Relaxed point defects in Ba3BN3 (P4/mmm)

Each is one defect in a periodic cell, named by the atoms that it adds and removes. Nearby atoms may have rearranged, and its site needn't be the most stable one. Unless it was free, the lattice is the bulk crystal's, which may come from another functional.

One N vacancy (B9Ba27N26), relaxed in r2SCAN:
62
Lattice="4.1272 4.1272 -8.6707 0 12.3816 0 16.5088 12.3816 -8.6707" pbc="T T T"
Ba 18.564 26.819 -15.572
Ba 18.581 18.572 -15.499
Ba 18.556 22.711 -15.531
Ba 12.482 12.485 -13.001
N 14.406 14.375 -12.963
Ba 12.377 16.514 -12.992
Ba 16.521 16.518 -13.003
N 18.561 18.548 -12.99
N 14.392 18.615 -13.014
Ba 12.481 20.522 -13.014
Ba 16.509 20.636 -13.006
N 14.457 22.724 -13.022
Ba 16.497 24.754 -13.009
Ba 10.313 14.448 -10.502
Ba 10.315 18.572 -10.482
Ba 14.461 18.561 -10.481
Ba 14.436 22.7 -10.514
Ba 10.307 10.307 -10.437
Ba 14.453 14.453 -10.441
N 8.277 8.279 -10.025
N 12.331 12.342 -10.012
N 8.286 12.353 -10.021
N 8.235 16.504 -10.03
N 12.386 16.513 -10.022
N 16.505 16.5 -10.025
N 16.497 20.638 -10.027
N 12.35 20.661 -10.025
N 16.506 24.763 -10.037
B 4.142 8.238 -8.671
B 8.254 8.254 -8.671
B 8.279 12.368 -8.666
B 12.358 12.363 -8.658
B 8.23 16.522 -8.676
B 12.388 16.51 -8.668
B 16.502 20.635 -8.673
B 12.367 20.653 -8.671
N 4.178 4.167 -7.33
N 4.159 8.229 -7.316
N 8.232 8.23 -7.316
N 4.123 12.377 -7.319
N 8.274 12.386 -7.312
N 12.384 12.381 -7.304
N 8.223 16.538 -7.321
N 12.393 16.507 -7.314
N 12.386 20.645 -7.316
Ba 6.201 6.202 -6.904
Ba 6.194 10.318 -6.86
Ba 10.335 14.438 -6.879
Ba 10.313 18.571 -6.861
Ba 10.332 10.334 -6.82
Ba 6.196 14.443 -6.84
N 2.103 2.134 -4.378
Ba 4.027 4.023 -4.341
Ba 4.028 8.369 -4.328
N 2.117 10.275 -4.328
N 6.179 10.296 -4.345
Ba 4.132 12.376 -4.349
N 6.203 14.467 -4.326
Ba 2.05 2.048 -1.851
Ba 2.068 6.192 -1.81
Ba 2.046 10.325 -1.792
B 0.024 0.019 -0.013
